Relaxed structures: I41md TaP(001) on F-43m BeTe(110)

6 cells of TaP(001) on 3 of BeTe(110), with [010] along [1-1-2]; the film is strained by +4.2% and −1.8% in the plane and −0.7% along its normal. The learned potential PET-MAD placed the film on the substrate, for up to three pairs of terminations. DFT then relaxed up to 6 Å on each side of the interface, with the rest of the substrate held and the rest of the film rigid, and the same atoms of each slab alone.

The interface (30 Be, 30 P, 30 Ta and 30 Te atoms), relaxed in r2SCAN+rVV10:
120
Lattice="3.9915 5.6448 0 -7.983 5.6448 0 0 0 46.08" pbc="T T F"
Te 0.005 1.301 6.913
Te -3.986 6.946 6.913
Te 0.005 6.946 6.913
Be -1.99 2.413 7.554
Be -5.982 8.058 7.554
Be -1.99 8.058 7.554
Be 0.002 0.013 8.994
Be -3.989 5.658 8.994
Be 0.002 5.658 8.994
Te -5.985 4.237 9.077
Te -1.993 4.237 9.077
Te 1.998 4.237 9.077
Te 0.002 1.399 11.041
Te -3.989 7.044 11.041
Te 0.002 7.044 11.041
Be -1.994 2.812 11.067
Be -5.985 8.457 11.067
Be -1.994 8.457 11.067
Be 0 0 13.037
Te -5.987 4.234 13.037
Te -1.996 4.234 13.037
Te 1.996 4.234 13.037
Be -3.991 5.645 13.037
Be 0 5.645 13.037
Te 0 1.411 15.033
Be -1.996 2.822 15.033
Be 1.996 2.822 15.033
Te -3.991 7.056 15.033
Te 0 7.056 15.033
Be -1.996 8.467 15.033
Be 0 0 17.029
Te -5.987 4.234 17.029
Te -1.996 4.234 17.029
Te 1.996 4.234 17.029
Be -3.991 5.645 17.029
Be 0 5.645 17.029
Te 0 1.411 19.025
Be -1.996 2.822 19.025
Be 1.996 2.822 19.025
Te -3.991 7.056 19.025
Te 0 7.056 19.025
Be -1.996 8.467 19.025
Te -1.993 4.261 20.985
Te 2.004 4.271 21.002
Be -4.032 5.609 21.001
Be 0.013 5.652 21.019
Te -2.033 9.857 21
Be 0.007 0.029 21.065
Be -1.951 2.821 22.909
Be 1.993 2.82 22.904
Be -2.034 8.306 22.861
Te -4.077 6.985 22.999
Te 0.061 7.059 23.01
Te 0.019 1.435 23.127
Te -1.729 4.329 24.887
Te -1.829 9.51 24.902
Te 2.201 3.951 25.215
Be -4.873 6.044 25.172
Be -0.585 6.436 25.381
Be 0.261 1.284 25.744
Ta -0.116 3.526 27.102
Ta -2.796 5.535 27.123
Ta 1.906 6.385 27.122
Ta -0.841 8.212 27.141
Ta -3.524 10.249 27.095
Ta -5.527 7.425 27.181
P -2.504 3.105 27.978
P -5.132 5.02 27.981
P -0.451 5.908 27.979
P -3.171 7.851 27.996
P 0.175 1.241 28.081
P 2.179 4.1 28.144
Ta 1.168 2.631 29.926
Ta -1.48 4.53 29.854
Ta 3.182 5.494 29.933
Ta -4.145 6.408 29.874
Ta 0.519 7.328 29.87
Ta -2.148 9.244 29.859
P -1.164 2.189 30.832
P -3.809 4.054 30.811
P 0.838 5 30.837
P -6.457 5.934 30.832
P -1.813 6.881 30.804
P -4.467 8.761 30.834
Ta 0.181 1.236 32.73
Ta -2.48 3.118 32.73
Ta 2.176 4.059 32.73
Ta -5.141 4.999 32.73
Ta -0.485 5.94 32.73
Ta -3.146 7.822 32.73
P -0.151 3.587 33.65
P -2.812 5.469 33.65
P 1.845 6.41 33.65
P -5.473 7.35 33.65
P -0.816 8.291 33.65
P -3.477 10.173 33.65
Ta -1.145 2.175 35.5
Ta -3.806 4.056 35.5
Ta 0.851 4.997 35.5
Ta -6.467 5.938 35.5
Ta -1.81 6.879 35.5
Ta -4.471 8.76 35.5
P 1.183 2.646 36.466
P -1.478 4.527 36.466
P 3.179 5.468 36.466
P -4.139 6.409 36.466
P 0.518 7.35 36.466
P -2.143 9.231 36.466
Ta -0.147 3.583 38.426
Ta -2.808 5.465 38.426
Ta 1.849 6.405 38.426
Ta -5.469 7.346 38.426
Ta -0.812 8.287 38.426
Ta -3.473 10.169 38.426
P 0.183 1.231 39.303
P -2.478 3.113 39.303
P 2.178 4.054 39.303
P -5.139 4.995 39.303
P -0.482 5.935 39.303
P -3.143 7.817 39.303

The strained slab of I41md TaP(001) alone (30 P and 30 Ta atoms), relaxed in r2SCAN+rVV10:
60
Lattice="3.9915 5.6448 0 -7.983 5.6448 0 0 0 25.6" pbc="T T F"
Ta -0.253 3.594 6.754
Ta -2.914 5.476 6.754
Ta 1.742 6.417 6.754
Ta -5.575 7.358 6.754
Ta -0.919 8.299 6.754
Ta -3.58 10.18 6.754
P 0.079 1.242 7.434
P -2.582 3.124 7.434
P 2.075 4.065 7.434
P -5.243 5.005 7.434
P -0.586 5.946 7.434
P -3.247 7.828 7.434
Ta 1.076 2.653 9.364
Ta -1.585 4.535 9.364
Ta 3.072 5.476 9.364
Ta -4.246 6.416 9.364
Ta 0.411 7.357 9.364
Ta -2.25 9.239 9.364
P -1.252 2.183 10.299
P -3.913 4.064 10.299
P 0.744 5.005 10.299
P -6.574 5.946 10.299
P -1.917 6.887 10.299
P -4.578 8.768 10.299
Ta 0.078 1.242 12.199
Ta -2.583 3.123 12.199
Ta 2.074 4.064 12.199
Ta -5.244 5.005 12.199
Ta -0.587 5.946 12.199
Ta -3.248 7.827 12.199
P -0.253 3.593 13.119
P -2.914 5.474 13.119
P 1.743 6.415 13.119
P -5.575 7.356 13.119
P -0.918 8.297 13.119
P -3.579 10.178 13.119
Ta -1.247 2.18 14.969
Ta -3.908 4.062 14.969
Ta 0.748 5.003 14.969
Ta -6.569 5.944 14.969
Ta -1.913 6.884 14.969
Ta -4.574 8.766 14.969
P 1.081 2.651 15.935
P -1.58 4.533 15.935
P 3.077 5.474 15.935
P -4.241 6.415 15.935
P 0.416 7.355 15.935
P -2.245 9.237 15.935
Ta -0.249 3.589 17.895
Ta -2.91 5.47 17.895
Ta 1.747 6.411 17.895
Ta -5.571 7.352 17.895
Ta -0.914 8.293 17.895
Ta -3.575 10.174 17.895
P 0.081 1.237 18.772
P -2.58 3.119 18.772
P 2.076 4.059 18.772
P -5.241 5 18.772
P -0.585 5.941 18.772
P -3.246 7.823 18.772
